Relaxed structures: MgAg2GeSe4

The Ag and Ge atoms of MgAg2GeSe4 were arranged in different patterns on the sites that they share. All patterns used one cell of 16 atoms with 6 of these sites, and the atoms and the lattice relaxed.

MgAg2GeSe4 (Fmm2), relaxed in r2SCAN (VASP):
{"group": "Fmm2", "cell": {"a": 8.23, "b": 8.23, "c": 12.208}, "sites": [["Ag", "8b", 0.25, 0.25, 0.25], ["Ge", "4a", 0, 0, 0.5001], ["Mg", "4a", 0, 0, 0.9999], ["Se", "8c", 0, 0.2334, 0.3843], ["Se", "8d", 0.2336, 0, 0.6157]]}

MgAg2GeSe4 (Fmm2), relaxed in PBEsol (VASP):
{"group": "Fmm2", "cell": {"a": 8.258, "b": 8.259, "c": 11.874}, "sites": [["Ag", "8b", 0.25, 0.25, 0.25], ["Ge", "4a", 0, 0, 0.5], ["Mg", "4a", 0, 0, 0], ["Se", "8c", 0, 0.2338, 0.3809], ["Se", "8d", 0.2338, 0, 0.6192]]}

MgAg2GeSe4 (C2), relaxed in r2SCAN (VASP):
{"group": "C2", "cell": {"a": 8.516, "b": 11.376, "c": 6.022, "beta": 134.99}, "sites": [["Ag", "2a", 0, 0.5, 0], ["Ag", "2b", 0, 0.2499, 0.5], ["Ge", "2b", 0, 0.7501, 0.5], ["Mg", "2a", 0, 0, 0], ["Se", "4c", 0.2243, 0.87, 0.9576], ["Se", "4c", 0.2333, 0.63, 0.5091]]}

MgAg2GeSe4 (C2), relaxed in PBEsol (VASP):
{"group": "C2", "cell": {"a": 8.385, "b": 11.478, "c": 5.929, "beta": 135.0}, "sites": [["Ag", "2a", 0, 0.5, 0], ["Ag", "2b", 0, 0.25, 0.5], ["Ge", "2b", 0, 0.75, 0.5], ["Mg", "2a", 0, 0, 0], ["Se", "4c", 0.232, 0.8698, 0.9663], ["Se", "4c", 0.2343, 0.6302, 0.5022]]}

MgAg2GeSe4 (Aem2), relaxed in PBEsol (VASP):
{"group": "Aem2", "cell": {"a": 8.227, "b": 8.373, "c": 11.846}, "sites": [["Ag", "4b", 0.5, 0, 0.0145], ["Ag", "4c", 0.229, 0.25, 0.2515], ["Ge", "4a", 0, 0, 0.4874], ["Mg", "4c", 0.2502, 0.25, 0.7494], ["Se", "4c", 0.0066, 0.25, 0.6035], ["Se", "4c", 0.4926, 0.25, 0.1375], ["Se", "8d", 0.2429, 0.0003, 0.8781]]}

MgAg2GeSe4 (Ama2), relaxed in PBEsol (VASP) (doubtful: it relaxed to a cell whose proportions differ from the given one's by over 8%):
{"group": "Ama2", "cell": {"a": 8.848, "b": 8.261, "c": 11.138}, "sites": [["Ag", "4a", 0, 0, 0.9963], ["Ag", "4b", 0.25, 0.2641, 0.2426], ["Ge", "4a", 0, 0, 0.4936], ["Mg", "4b", 0.25, 0.2297, 0.7481], ["Se", "4b", 0.25, 0.4971, 0.3899], ["Se", "4b", 0.25, 0.499, 0.8829], ["Se", "8c", 0.0009, 0.2354, 0.6232]]}
